Relaxed point defects in TiSi2O6 (C2)

Each is one defect in a periodic cell, named by the atoms that it adds and removes. Nearby atoms may have rearranged, and its site needn't be the most stable one. Unless it was free, the lattice is the bulk crystal's, which may come from another functional.

One interstitial He atom (HeO36Si12Ti6), relaxed in r2SCAN with the lattice free:
55
Lattice="9.4008 0 0.1478 4.6368 7.3685 -5.5662 -4.6368 7.3685 5.5662" pbc="T T T"
O 3.767 5.737 -4.333
O 8.511 8.17 -4.345
Si 7.185 8.685 -3.577
Si 11.764 6.213 -3.537
O 7.343 5.307 -3.101
O 11.881 7.756 -3.055
O 7.43 10.204 -3.068
O 2.013 5.307 -2.386
O 6.876 7.756 -2.284
O 11.327 10.204 -2.271
Si 2.189 3.773 -1.896
Si 2.172 8.685 -1.91
Si 6.993 6.213 -1.803
Si 7.047 11.13 -1.793
O 5.59 5.737 -1.155
O 5.669 10.604 -1.133
O 0.973 13.096 -1.051
O 10.246 8.17 -0.995
O 10.279 3.335 -0.914
O 3.497 3.669 -0.939
O 3.443 8.647 -0.905
O 8.337 1.162 -0.73
O 8.182 6.086 -0.706
O 8.242 11.079 -0.698
Ti 4.675 4.685 -0.007
Ti 4.685 9.599 -0.002
Ti 4.775 14.514 0.042
Ti 0.034 2.23 0.081
Ti 0.045 12.053 0.086
Ti 9.346 7.146 0.185
O 5.879 3.71 0.925
O 5.939 13.454 0.933
O 1.277 1.278 0.984
O 1.143 6.206 1.013
O 5.784 8.531 0.957
O 1.223 11.037 1.018
O 3.747 5.728 1.13
O 3.841 10.703 1.141
O -0.949 3.236 1.212
O 8.377 8.215 1.265
Si 7.074 3.762 2.019
Si 2.457 6.231 1.962
Si 7.011 8.666 2.005
Si 2.531 11.141 1.975
O 7.267 5.284 2.537
O 2.726 7.741 2.482
O 7.114 10.207 2.502
He 0.041 9.645 2.823
O 2.216 5.284 3.256
O 6.757 7.741 3.311
O 2.369 10.207 3.291
Si -2.374 6.231 3.683
Si 2.472 8.666 3.788
O 1.107 8.215 4.528
O -1.06 6.206 4.632
